Tetragonal Ti4Ta3VN4 from first principles

This crystal was derived from TiVN (P4/nmm; itself a constructed crystal) by replacing 75% of the V by Ta in an ordered pattern.

Method
r2SCAN: meta-GGA DFT (VASP), gave the structure
PBEsol: plane-wave DFT (Quantum ESPRESSO), relaxed for itself
SevenNet-0: machine-learned potential, relaxed for itself

Computing times, on virtual CPUs of a shared Intel Xeon server
Method | k-points | One run
r2SCAN (VASP) | 8×8×8 | not given
r2SCAN (GPAW) | 8×8×8 | 36 min on 8 CPUs
PBEsol (Quantum ESPRESSO) | 8×8×8 | not given
SevenNet-0 | n/a | under 1 s on 1 CPU
PBEsol+DMFT (w2dynamics) | 8×8×8 | not given
One run is the wall time to compute the 12-atom cell from scratch, at fixed geometry with those k-points, plus any analysis of its bands, orbitals and charges, which differs between methods. DMFT's k-points and times are for primitive cells, which can have fewer atoms, and one run covers its bands and all the iterations of its loop.

The density of states is a broadened average over interpolated bands, and can be 20% or more from the value at the Fermi level itself.

Structure
The crystal is tetragonal (I4mm). Its primitive cell in POSCAR format:
Ti4Ta3VN4
1.0
-2.9473 2.9473 0
-2.9473 -2.9473 0
2.9473 0 8.5657
N Ti Ta V
4 4 3 1
Direct
0.1864 0.1864 0.8727
0.6864 0.6864 0.8727
0.3139 0.8139 0.1279
0.8167 0.3167 0.1333
0.809 0.809 0.1181
0.309 0.309 0.1181
0.6929 0.1929 0.8858
0.1924 0.6924 0.8849
0.062 0.062 0.624
0.562 0.562 0.624
0.4371 0.9371 0.3741
0.9323 0.4323 0.3645

Properties
Formation energy (eV/atom): r2SCAN gives −1.242, PBEsol gives −1.244, SevenNet-0 gives −1.130
Volume per atom (Å³): r2SCAN gives 12.40, PBEsol gives 12.11, SevenNet-0 gives 12.78
Bulk modulus (GPa): SevenNet-0 gives 241
Density of states within 0.4 eV of E_F (states/eV per atom): r2SCAN gives 0.54, PBEsol gives 0.60

It has no band gap in r2SCAN, and the states at the Fermi level are mainly Ti d, Ta d and V d. Dynamical mean-field theory (PBEsol+DMFT in w2dynamics; U = 4.6 eV and J = 0.57 eV on Ti d; U = 5.8 eV and J = 0.64 eV on V d; a static U of 6 eV on N p) describes the paramagnet at 600 K. Such results depend on U and J, and some true Mott insulators stay metals. The paramagnet is a Fermi liquid. It has a mass enhancement of 1.2 and no large unscreened d moment.

Stability
At 0 K, SevenNet-0 finds no imaginary vibration in a supercell of 48 atoms.